La2AsTe (P63/mmc)

This crystal was modelled from Sc2AsTe (P63/mmc; itself a constructed crystal) by replacing Sc by La.

We optimised the atoms and lattice with plane-wave PBEsol in our DFT code, keeping the symmetry. For comparison we relaxed it with the hybrid HSE06 (our DFT code), the machine-learned potential MACE-MPA-0 and r2SCAN (our DFT code).

Computing times, on virtual CPUs of a shared AMD EPYC server
Method | k-points | One run
PBEsol (our DFT code) | 10×10×3 | 36 s on 1 CPU
r2SCAN (our DFT code) | 10×10×3 | 34 s on 1 CPU
MS0 (VASP) | 10×10×3 | not given
HSE12 (our DFT code) | 8×8×3 | 39 s on 8 CPUs
HSE06 (our DFT code) | 8×8×3 | 32 s on 8 CPUs
HSE06 (VASP) | 5×5×2 | not given
MACE-MPA-0 | n/a | under 1 s on 1 CPU
One run is the wall time to compute the 8-atom cell from scratch, at fixed geometry with those k-points, plus any analysis of its bands, orbitals and charges, which differs between methods.

HSE06 tends to make a metal's bands too wide and its moments too large, so a GGA is often nearer to measurement. The density of states is a broadened average over interpolated bands, and can be 20% or more from the value at the Fermi level itself.

Property | PBEsol | HSE06 | MACE-MPA-0 | r2SCAN
Formation energy (eV/atom) | −1.606 | −1.874 | −1.644 | −1.886
Volume per atom (Å³) | 30.86 | 31.87 | 32.18 | 32.26
Bulk modulus (GPa) | 66 | n/a | 55 | 63
Density of states at E_F (states/eV per atom) | 0.53 | 0.44 | n/a | 0.52
Shear modulus (GPa) | 34 | n/a | 30 | 35
Debye temperature from elasticity (K) | 243 | n/a | 230 | 246
Highest phonon at Γ (cm⁻¹) | 176 | 177 | 151 | 174

It has no band gap in PBEsol, and the states at the Fermi level are mainly La d. It has none in HSE12 or HSE06 either.

At 0 K, PBEsol finds no imaginary vibration at the zone centre.

The crystal is hexagonal (P63/mmc). Its primitive cell in POSCAR format:
La2AsTe
1.0
4.345 0 0
-2.1725 3.7629 0
0 0 15.1
La As Te
4 2 2
Direct
0.3333 0.6667 0.6098
0.6667 0.3333 0.3902
0.6667 0.3333 0.1098
0.3333 0.6667 0.8902
0 0 0
0 0 0.5
0.3333 0.6667 0.25
0.6667 0.3333 0.75